Relaxed structures from a DFT study of an O vacancy holding one H in amorphous Ga-Zn oxide (Ga:Zn = 1:5)

They can include metastable forms and reference structures, such as a clean host or a free molecule. Learned potentials proposed many of the starting structures, and made any amorphous part.

A periodic cell (Ga12HO77Zn60, charge +1), relaxed in HSE06:
150
Lattice="12.2873 0 0 0 12.2873 0 0 0 12.2873" pbc="T T T"
O 7.257 8.628 0.078
Zn 10.703 3.504 0.193
Zn 8.658 0.941 0.327
O 9.782 6.992 0.324
Zn 11.362 0.429 0.425
O 0.847 6.17 0.361
O 5.101 10.879 0.524
O 2.302 3.411 0.591
Zn 3.87 9.558 0.685
Zn 2.176 11.935 0.671
Zn 8.893 5.269 0.932
O 4.351 6.22 0.894
O 3.528 1.041 0.953
O 10.221 1.936 1.141
O 0.082 8.772 1.155
Zn 5.527 4.757 1.366
Zn 9.279 10.38 1.355
O 7.849 11.758 1.422
Zn 1.434 4.756 1.621
Zn 1.608 7.477 1.556
O 7.275 5.782 1.804
Zn 10.734 7.849 1.796
O 10.774 11.51 1.796
Zn 4.787 12.187 1.828
Zn 7.421 7.872 1.895
O 3.078 8.558 2.031
Zn 2.73 2.349 2.226
Zn 12.123 10.258 2.41
Zn 4.496 7.23 2.484
O 9.109 8.799 2.474
O 1.442 11.361 2.505
Zn 11.274 2.615 2.639
O 4.395 3.576 2.73
O 0.751 3.354 2.834
O 5.879 8.504 2.804
O 2.003 6.059 3.031
O 5.842 0.896 3.122
Ga 7.382 12.153 3.21
Zn 2.512 9.915 3.309
O 4.14 10.999 3.505
O 11.091 7.034 3.576
Zn 10.346 11.986 3.704
Ga 5.524 2.592 3.811
O 7.009 3.596 3.826
Zn 3.475 5.004 3.829
Zn 6.93 5.543 3.785
O 11.622 1.158 3.937
Zn 1.099 0.326 3.988
O 8.729 0.752 4.035
O 2.645 1.491 4.016
Ga 5.395 9.725 4.014
Zn 10.1 5.459 4.104
O 5.045 6.102 4.121
O 10.234 3.528 4.213
Zn 0.688 6.935 4.19
O 11.162 10.22 4.199
Zn 9.89 8.668 4.266
O 6.958 10.686 4.282
Zn 8.45 2.649 4.508
O 1.448 8.792 4.517
Zn 1.433 3.082 4.621
O 8.479 6.31 4.621
Zn 4.007 0.268 4.736
Ga 11.047 2.251 5.351
O 2.861 4.11 5.492
O 4.57 8.878 5.48
O 5.088 1.998 5.574
Zn 0.37 10.08 5.562
Zn 4.907 6.937 5.848
O 0.407 6.059 5.87
O 0.959 12.047 5.918
Zn 2.595 8.417 6.049
Zn 7.622 10.283 6.024
O 0.231 2.879 6.112
O 9.048 8.843 6.109
O 10.379 0.861 6.416
Zn 8.155 6.916 6.396
O 8.544 2.83 6.53
O 4.313 11.673 6.487
Ga 3.82 2.926 6.576
Zn 1.889 5.287 6.827
Zn 11.206 6.318 6.833
O 7.508 12.044 6.921
Zn 5.738 0.606 7.046
O 3.177 6.811 6.977
O 6.371 6.651 7.096
Ga 11.83 12.267 7.116
Ga 8.709 1.098 7.196
O 1.834 9.735 7.217
Zn 4.709 9.92 7.19
O 11.5 10.481 7.156
Zn 2.462 11.71 7.231
O 2.822 1.639 7.442
O 9.489 5.805 7.49
Ga 10.122 9.364 7.522
O 6.629 9.493 7.572
Zn 1.046 2.367 7.79
Ga 8.88 4.033 7.91
O 4.31 4.007 7.953
O 11.248 7.971 7.992
Zn 5.761 5.132 8.179
O 1.258 4.226 8.412
Zn 5.991 7.974 8.642
Zn 0.514 9.23 8.57
O 12.19 0.927 8.663
Zn 7.496 10.598 8.803
O 5.636 1.083 8.925
Zn 3.138 7.388 8.865
O 4.275 9 8.903
O 9.395 10.293 8.902
O 8.679 1.188 8.999
O 10.229 3.517 8.982
O 7.361 4.286 8.955
Zn 3.718 1.099 9.227
O 2.594 11.749 9.24
Zn 10.32 6.831 9.283
Zn 2.985 4.086 9.402
Zn 11.937 4.228 9.498
Zn 10.491 1.721 9.797
O 5.735 6.464 9.837
O 8.675 7.525 9.897
Ga 7.132 0.776 9.971
O 1.595 8.347 9.999
Zn 3.048 10.02 10.019
O 2.996 5.891 10.136
Zn 7.563 5.991 10.062
Zn 0.867 12.127 10.068
O 12.07 10.429 10.167
O 11.706 6.01 10.27
O 2.924 2.418 10.391
Ga 10.261 10.851 10.437
O 7.198 11.311 10.488
Zn 6.858 3.462 10.816
H 9.096 4.354 10.799
Zn 1.291 6.535 10.763
O 11.803 2.929 11.005
O 10.122 0.257 11.148
Zn 4.553 5.917 11.334
O 8.38 4.699 11.356
O 7.328 1.755 11.496
Zn 1.286 2.417 11.574
Ga 8.828 8.234 11.58
Zn 0.655 9.391 11.635
O 5.317 3.993 11.806
O 9.798 9.756 11.821
O 0.801 0.52 11.903
O 2.409 10.264 11.876
Zn 3.964 2.639 12.072
Zn 11.29 5.805 12.184
Zn 6.808 10.512 12.191

A periodic cell (Ga12HO77Zn60, charge +1), relaxed in r2SCAN:
150
Lattice="12.2873 0 0 0 12.2873 0 0 0 12.2873" pbc="T T T"
Zn 10.422 3.689 0.005
O 9.808 6.966 0.091
O 7.206 8.655 0.051
Zn 11.323 0.555 0.371
Zn 8.626 0.907 0.353
O 0.918 6.105 0.492
O 5.061 10.907 0.487
O 2.369 3.427 0.63
Zn 2.14 11.974 0.638
Zn 3.841 9.591 0.706
O 3.525 1.041 0.947
O 4.258 6.104 0.945
O 10.105 2.015 1.035
Zn 8.929 5.445 0.994
O 12.243 8.878 1.029
Zn 2.527 5.191 1.265
Zn 9.279 10.353 1.282
Zn 5.634 4.742 1.445
O 7.811 11.692 1.43
Zn 1.417 7.666 1.469
Zn 10.694 7.757 1.603
Zn 11.906 5.053 1.657
O 10.707 11.583 1.72
Zn 4.768 12.181 1.836
O 7.244 5.871 1.852
Zn 7.268 7.915 1.855
O 2.95 8.596 1.984
Zn 2.774 2.389 2.219
Zn 12.05 10.322 2.323
O 9.095 8.72 2.388
O 1.386 11.396 2.473
Zn 11.131 2.656 2.554
Zn 4.261 7.179 2.628
O 5.672 8.501 2.72
O 4.449 3.577 2.753
O 0.517 3.651 2.791
O 11.471 6.566 3.006
O 2.414 6.114 3.092
O 5.822 0.864 3.155
Ga 7.351 12.092 3.215
Zn 2.447 9.961 3.3
O 4.089 11.013 3.526
Zn 10.31 12.035 3.639
Ga 5.571 2.576 3.84
O 7.033 3.629 3.808
Zn 7.037 5.595 3.839
Zn 1.066 0.392 3.949
O 11.588 1.204 3.858
O 8.68 0.726 4.035
O 2.588 1.58 3.968
Zn 3.673 4.921 4.031
Zn 10.171 5.444 3.953
Ga 5.322 9.694 4.028
Zn 0.868 6.85 4.063
O 11.069 10.215 4.114
O 10.171 3.518 4.247
Zn 9.562 8.907 4.215
O 6.962 10.569 4.25
O 5.181 6.106 4.254
Zn 8.427 2.624 4.533
Zn 1.354 3.279 4.485
O 1.418 8.783 4.499
O 8.655 6.433 4.574
Zn 3.934 0.306 4.746
Ga 11.054 2.269 5.332
O 4.549 8.848 5.519
Zn 0.31 10.083 5.457
O 5.039 1.992 5.581
O 2.814 4.106 5.554
O 0.408 6.079 5.759
O 0.964 12.021 5.848
O 0.273 2.885 6.041
Zn 4.927 6.918 5.989
Zn 2.565 8.418 6.048
O 8.976 8.875 6.085
Zn 7.5 10.278 6.072
O 10.37 0.866 6.39
Zn 8.156 6.872 6.386
O 8.412 2.806 6.527
O 4.293 11.639 6.477
Ga 3.804 2.938 6.631
Zn 11.191 6.269 6.722
Zn 1.855 5.341 6.837
O 7.47 12.036 6.92
O 3.146 6.836 7.038
Zn 5.698 0.583 7.055
O 11.519 10.476 7.073
Ga 11.847 12.278 7.075
Ga 8.686 1.089 7.189
O 6.427 6.586 7.179
Zn 2.448 11.723 7.235
O 1.897 9.741 7.268
Zn 4.642 9.871 7.268
O 2.777 1.658 7.472
O 9.512 5.778 7.464
Ga 10.121 9.386 7.453
O 6.572 9.437 7.611
Zn 0.991 2.446 7.774
Ga 8.936 3.962 7.91
O 11.231 7.96 7.909
O 4.337 4.046 7.987
Zn 5.902 5.022 8.323
O 1.234 4.318 8.431
Zn 0.514 9.226 8.539
O 12.229 0.924 8.623
O 10.507 3.348 8.559
Zn 6.109 7.881 8.783
O 9.383 10.316 8.83
Zn 7.459 10.525 8.833
O 5.584 1.072 8.919
Zn 3.09 7.385 8.949
O 8.641 1.257 9
O 4.306 8.937 9.013
O 7.52 4.221 9.059
Zn 10.161 6.897 9.134
Zn 3.679 1.144 9.252
O 2.61 11.763 9.253
Zn 2.979 4.145 9.411
Zn 11.885 4.293 9.495
Zn 10.508 1.746 9.731
O 8.509 7.525 9.817
Ga 7.092 0.792 9.952
O 5.902 6.339 9.963
O 1.489 8.275 10.012
Zn 3.12 10.063 10.048
O 12.058 10.473 10.081
Zn 0.875 12.172 10.064
Zn 7.785 5.774 10.3
O 2.969 5.902 10.266
O 11.528 6.107 10.314
O 2.886 2.478 10.411
Ga 10.242 10.888 10.375
O 7.216 11.315 10.474
Zn 1.2 6.528 10.895
O 11.733 3.053 10.998
O 10.136 0.298 11.073
Zn 7.111 3.437 11.172
H 11.042 6.154 11.175
Zn 4.649 5.843 11.342
Ga 8.769 8.232 11.513
Zn 0.615 9.43 11.532
O 7.199 1.608 11.582
Zn 1.222 2.558 11.608
O 8.649 4.517 11.575
O 9.73 9.781 11.737
O 0.786 0.624 11.884
O 5.394 3.955 11.909
O 2.37 10.295 11.851
Zn 4.017 2.59 12.043
Zn 6.786 10.547 12.176

A periodic cell (Ga12HO77Zn60, charge +1), relaxed in HSE06:
150
Lattice="12.2873 0 0 0 12.2873 0 0 0 12.2873" pbc="T T T"
O 9.807 6.97 0.094
O 7.218 8.663 0.059
Zn 11.313 0.556 0.354
Zn 8.615 0.914 0.371
O 0.931 6.112 0.492
O 5.073 10.886 0.525
O 2.365 3.418 0.639
Zn 2.139 11.974 0.631
Zn 3.837 9.579 0.689
O 3.531 1.033 0.941
O 4.255 6.104 0.945
O 10.105 2.011 1.033
Zn 8.922 5.449 0.994
O 12.259 8.877 1.031
Zn 2.527 5.186 1.262
Zn 9.272 10.354 1.276
Zn 5.632 4.747 1.442
O 7.814 11.696 1.44
Zn 1.423 7.658 1.495
Zn 10.702 7.76 1.597
Zn 11.916 5.072 1.665
O 10.706 11.579 1.706
Zn 4.767 12.18 1.842
O 7.239 5.874 1.86
Zn 7.27 7.921 1.86
O 2.96 8.598 1.986
Zn 2.797 2.376 2.218
Zn 12.053 10.331 2.31
O 9.104 8.725 2.391
O 1.392 11.39 2.474
Zn 11.114 2.672 2.56
Zn 4.267 7.181 2.624
O 4.447 3.577 2.759
O 0.502 3.661 2.797
O 5.683 8.491 2.75
O 11.469 6.583 3.019
O 2.396 6.125 3.087
O 5.825 0.867 3.156
Ga 7.347 12.095 3.219
Zn 2.454 9.957 3.297
O 4.091 11.013 3.54
Zn 10.311 12.052 3.613
Ga 5.567 2.574 3.837
O 7.026 3.618 3.81
Zn 7.027 5.585 3.841
Zn 1.066 0.391 3.946
O 11.591 1.206 3.852
Zn 10.165 5.437 3.937
O 8.675 0.723 4.036
O 2.588 1.574 3.967
Zn 3.661 4.931 4.021
Ga 5.321 9.697 4.031
Zn 0.858 6.849 4.089
O 11.072 10.231 4.103
Zn 9.58 8.931 4.211
O 10.163 3.508 4.26
O 5.169 6.102 4.259
O 6.953 10.579 4.255
Zn 8.419 2.625 4.547
Zn 1.347 3.268 4.483
O 1.419 8.788 4.51
O 8.648 6.399 4.589
Zn 3.94 0.307 4.755
Ga 11.054 2.258 5.325
Zn 0.302 10.09 5.446
O 2.812 4.104 5.543
O 4.549 8.855 5.523
O 5.039 1.998 5.577
O 0.394 6.069 5.771
O 0.963 12.015 5.848
O 0.268 2.868 6.033
Zn 4.921 6.923 5.99
Zn 2.568 8.438 6.061
O 8.988 8.882 6.08
Zn 7.502 10.274 6.069
O 10.368 0.868 6.391
Zn 8.161 6.856 6.391
O 8.405 2.801 6.541
O 4.297 11.644 6.49
Ga 3.804 2.946 6.62
Zn 11.192 6.289 6.748
Zn 1.856 5.338 6.828
O 7.477 12.034 6.934
O 3.136 6.841 7.038
Zn 5.7 0.592 7.059
O 11.514 10.475 7.062
Ga 11.843 12.272 7.064
Ga 8.69 1.09 7.194
O 6.423 6.591 7.176
Zn 2.449 11.717 7.237
O 1.898 9.743 7.292
Zn 4.665 9.872 7.269
Ga 10.122 9.391 7.449
O 2.787 1.669 7.463
O 9.513 5.774 7.482
O 6.585 9.442 7.616
Zn 0.996 2.438 7.759
Ga 8.932 3.96 7.917
O 11.221 7.968 7.921
O 4.341 4.051 7.969
Zn 5.904 5.029 8.322
O 1.228 4.309 8.423
Zn 0.512 9.223 8.55
O 12.231 0.912 8.607
O 10.496 3.341 8.558
Zn 6.111 7.885 8.782
O 9.4 10.317 8.831
Zn 7.489 10.572 8.799
O 5.588 1.093 8.918
O 8.636 1.245 9
Zn 3.086 7.39 8.951
O 4.31 8.935 9.014
O 7.518 4.221 9.06
Zn 3.68 1.158 9.24
Zn 10.163 6.898 9.15
O 2.612 11.779 9.252
Zn 2.977 4.144 9.389
Zn 11.881 4.274 9.491
Zn 10.511 1.734 9.72
O 8.516 7.521 9.834
Ga 7.087 0.796 9.953
O 5.901 6.341 9.963
O 1.482 8.261 10.017
Zn 3.134 10.085 10.028
O 12.065 10.468 10.086
Zn 0.872 12.171 10.057
Zn 7.777 5.776 10.299
O 2.971 5.895 10.259
O 11.526 6.087 10.316
O 2.889 2.487 10.409
Ga 10.256 10.879 10.376
O 7.166 11.318 10.45
Zn 1.204 6.514 10.894
O 11.736 3.04 10.993
O 10.139 0.286 11.059
Zn 7.104 3.435 11.172
H 11.048 6.133 11.174
Zn 4.643 5.835 11.337
Ga 8.772 8.233 11.521
Zn 0.638 9.423 11.53
O 7.207 1.609 11.576
Zn 1.226 2.548 11.61
O 8.635 4.52 11.581
O 9.724 9.783 11.73
O 2.389 10.295 11.837
O 0.786 0.616 11.881
O 5.393 3.955 11.914
Zn 4.006 2.596 12.04
Zn 6.775 10.549 12.156
Zn 10.409 3.675 12.272
